Relaxed structures from a DFT study of these cases:
- I in place of one Pt atom in the top plane of the Pt(111) surface
- I in place of one Pt atom 2.3 Å below the Pt(111) surface
- I in place of one Pt atom 4.6 Å below the Pt(111) surface

They can include metastable forms, forms that only their symmetry keeps from distorting, and reference structures, such as a clean host or a free molecule. Many lattices were held, and may come from another functional. Learned potentials proposed many of the starting structures, and made any amorphous part.

A slab (1 I and 41 Pt atoms), relaxed in rev-vdW-DF2 with the first 14 atoms held:
42
Lattice="7.3901 0 0 -3.695 6.4 0 0 0 24.9" pbc="T T F"
Pt 4.223 0.61 5.5
Pt -0.528 1.524 5.5
Pt 2.111 2.438 5.5
Pt 4.751 3.352 5.5
Pt 0 4.267 5.5
Pt 2.639 5.181 5.5
Pt -2.112 6.095 5.5
Pt 5.807 0.305 7.781
Pt 1.056 1.219 7.781
Pt 3.695 2.133 7.781
Pt -1.056 3.048 7.781
Pt 1.584 3.962 7.781
Pt 4.223 4.876 7.781
Pt -0.528 5.79 7.781
Pt 2.644 0.913 10.049
Pt -0.001 0.002 10.051
Pt 5.279 1.831 10.055
Pt 0.535 2.753 10.05
Pt 3.17 3.665 10.058
Pt -1.575 4.568 10.053
Pt 1.054 5.489 10.063
Pt 4.237 0.612 12.34
Pt -0.522 1.533 12.311
Pt 2.115 2.443 12.314
Pt 4.76 3.371 12.324
Pt 2.647 5.191 12.348
Pt -2.102 6.105 12.319
Pt 0.015 4.281 12.356
Pt 5.794 0.276 14.642
Pt 1.053 1.253 14.589
Pt 3.701 2.146 14.562
Pt -1.036 3.061 14.595
Pt 4.268 4.895 14.606
Pt 1.587 4.006 14.653
Pt -0.481 5.804 14.654
Pt 2.712 0.941 16.845
Pt 5.289 1.824 16.824
Pt 3.178 3.662 16.837
Pt 0.587 2.665 16.883
Pt -1.661 4.658 16.896
Pt 3.653 6.391 16.85
I 0.152 4.438 18.762

A slab (1 I and 41 Pt atoms), relaxed in rev-vdW-DF2 with the first 14 atoms held:
42
Lattice="7.3901 0 0 -3.695 6.4 0 0 0 24.9" pbc="T T F"
Pt 4.223 0.61 5.5
Pt -0.528 1.524 5.5
Pt 2.111 2.438 5.5
Pt 4.751 3.352 5.5
Pt 0 4.267 5.5
Pt 2.639 5.181 5.5
Pt -2.112 6.095 5.5
Pt 5.807 0.305 7.781
Pt 1.056 1.219 7.781
Pt 3.695 2.133 7.781
Pt -1.056 3.048 7.781
Pt 1.584 3.962 7.781
Pt 4.223 4.876 7.781
Pt -0.528 5.79 7.781
Pt 2.647 0.907 10.048
Pt 3.695 6.395 10.047
Pt 5.275 1.825 10.052
Pt 0.534 2.748 10.05
Pt 3.172 3.66 10.059
Pt -1.575 4.569 10.056
Pt 1.058 5.484 10.068
Pt 4.235 0.601 12.348
Pt -0.521 1.513 12.305
Pt 2.118 2.435 12.312
Pt 4.763 3.352 12.32
Pt -2.104 6.094 12.317
Pt 0.015 4.263 12.354
Pt 2.643 5.175 12.351
Pt 5.793 0.264 14.646
Pt 1.083 1.228 14.575
Pt 3.699 2.13 14.576
Pt -1.046 3.024 14.58
Pt 4.259 4.871 14.592
Pt -0.495 5.786 14.647
Pt 1.574 3.998 14.662
Pt 3.17 3.67 16.831
Pt 3.683 6.38 16.831
Pt 2.645 0.974 16.898
Pt 5.321 1.82 16.853
Pt 0.523 2.715 16.851
Pt -1.597 4.569 16.895
I 0.079 5.698 18.594

A slab (1 I and 41 Pt atoms), relaxed in rev-vdW-DF2 with the first 14 atoms held:
42
Lattice="7.3901 0 0 -3.695 6.4 0 0 0 24.9" pbc="T T F"
Pt 4.223 0.61 5.5
Pt -0.528 1.524 5.5
Pt 2.111 2.438 5.5
Pt 4.751 3.352 5.5
Pt 0 4.267 5.5
Pt 2.639 5.181 5.5
Pt -2.112 6.095 5.5
Pt 5.807 0.305 7.781
Pt 1.056 1.219 7.781
Pt 3.695 2.133 7.781
Pt -1.056 3.048 7.781
Pt 1.584 3.962 7.781
Pt 4.223 4.876 7.781
Pt -0.528 5.79 7.781
Pt 2.641 0.924 10.043
Pt 5.285 1.819 10.043
Pt 1.045 5.482 10.043
Pt 0.527 2.742 10.064
Pt 3.168 3.659 10.065
Pt -1.588 4.57 10.065
Pt -3.693 6.397 10.064
Pt 4.222 0.607 12.308
Pt -0.525 1.514 12.333
Pt 2.116 2.444 12.334
Pt 4.747 3.351 12.336
Pt -0.011 4.267 12.333
Pt 2.639 5.181 12.335
Pt -2.112 6.092 12.336
Pt 5.799 0.334 14.619
Pt 1.082 1.233 14.62
Pt 3.67 2.11 14.619
Pt -1.056 3.014 14.62
Pt 1.554 3.977 14.62
Pt -0.5 5.778 14.619
I 4.217 4.87 15.017
Pt 2.636 0.895 16.958
Pt 5.266 1.839 16.958
Pt 0.528 2.741 16.953
Pt 1.074 5.489 16.958
Pt -0.024 0.06 17.115
Pt 3.126 3.603 17.119
Pt -1.517 4.561 17.114

A slab (1 I and 41 Pt atoms), relaxed in rev-vdW-DF2 with the first 14 atoms held:
42
Lattice="7.3901 0 0 -3.695 6.4 0 0 0 24.9" pbc="T T F"
Pt 4.223 0.61 5.5
Pt -0.528 1.524 5.5
Pt 2.111 2.438 5.5
Pt 4.751 3.352 5.5
Pt 0 4.267 5.5
Pt 2.639 5.181 5.5
Pt -2.112 6.095 5.5
Pt 5.807 0.305 7.781
Pt 1.056 1.219 7.781
Pt 3.695 2.133 7.781
Pt -1.056 3.048 7.781
Pt 1.584 3.962 7.781
Pt 4.223 4.876 7.781
Pt -0.528 5.79 7.781
Pt 2.651 0.93 10.075
Pt 5.288 1.82 10.051
Pt 0.52 2.744 10.074
Pt 3.163 3.661 10.05
Pt -1.571 4.582 10.052
Pt 1.062 5.488 10.07
Pt -3.679 6.392 10.073
Pt 4.218 0.593 12.374
Pt -0.5 1.496 12.372
Pt 2.099 2.456 12.372
Pt 0.053 4.263 12.375
Pt 2.653 5.221 12.372
Pt -2.064 6.126 12.374
I 4.77 3.359 12.516
Pt 5.832 0.329 14.684
Pt 1.094 1.23 14.697
Pt 3.702 2.108 14.739
Pt -0.971 3.047 14.738
Pt 1.639 3.976 14.684
Pt 4.246 4.932 14.736
Pt -0.498 5.784 14.684
Pt 0.048 0.021 17.033
Pt 2.686 0.919 17.034
Pt 5.333 1.84 17.021
Pt 0.59 2.755 17.032
Pt 3.218 3.67 17.02
Pt -1.531 4.587 17.02
Pt 1.108 5.499 16.995
